Relaxed structures from a DFT study of a stack of MoS2, MoS2 and WS2 (bottom to top) in AbA BcB AbA stacking; sites lettered from the bottom, anions in capitals, strained to a common lattice

They can include metastable forms, forms that only their symmetry keeps from distorting, and reference structures, such as a clean host or a free molecule. Many lattices were held, and may come from another functional.

A free-standing sheet (2 Mo, 6 S and 1 W atoms), relaxed in r2SCAN+rVV10:
9
Lattice="2.747 -1.586 0 2.747 1.586 0 0 0 30" pbc="T T F"
S 0 0 7.212
Mo 1.831 0 8.77
S 0 0 10.328
S 1.831 0 13.43
Mo 3.663 0 14.988
S 1.831 0 16.546
S 0 0 19.663
W 1.831 0 21.228
S 0 0 22.793

A free-standing sheet (2 Mo, 6 S and 1 W atoms), relaxed in rev-vdW-DF2:
9
Lattice="2.7415 -1.5828 0 2.7415 1.5828 0 0 0 30" pbc="T T F"
S 0 0 7.256
Mo 1.828 0 8.826
S 0 0 10.397
S 1.828 0 13.414
Mo 3.655 0 14.985
S 1.828 0 16.556
S 0 0 19.588
W 1.828 0 21.17
S 0 0 22.75

A free-standing sheet (2 Mo, 6 S and 1 W atoms), relaxed in optB86b-vdW:
9
Lattice="2.7398 -1.5818 0 2.7398 1.5818 0 0 0 30" pbc="T T F"
S 0 0 7.236
Mo 1.827 0 8.806
S 0 0 10.378
S 1.827 0 13.414
Mo 3.653 0 14.985
S 1.827 0 16.556
S 0 0 19.607
W 1.827 0 21.189
S 0 0 22.77

A free-standing sheet (2 Mo, 6 S and 1 W atoms), relaxed in LDA:
9
Lattice="2.7055 -1.562 0 2.7055 1.562 0 0 0 30" pbc="T T F"
S 0 0 7.421
Mo 1.804 0 8.976
S 0 0 10.534
S 1.804 0 13.424
Mo 3.607 0 14.981
S 1.804 0 16.537
S 0 0 19.451
W 1.804 0 21.02
S 0 0 22.587
